Relaxed crystal structures

La2GeCl2 (R-3m), relaxed in r2SCAN+D4:
{"group": "R-3m", "cell": {"a": 4.372, "c": 28.254}, "sites": [["La", "6c", 0, 0, 0.3943], ["Ge", "3a", 0, 0, 0], ["Cl", "6c", 0, 0, 0.2175]]}
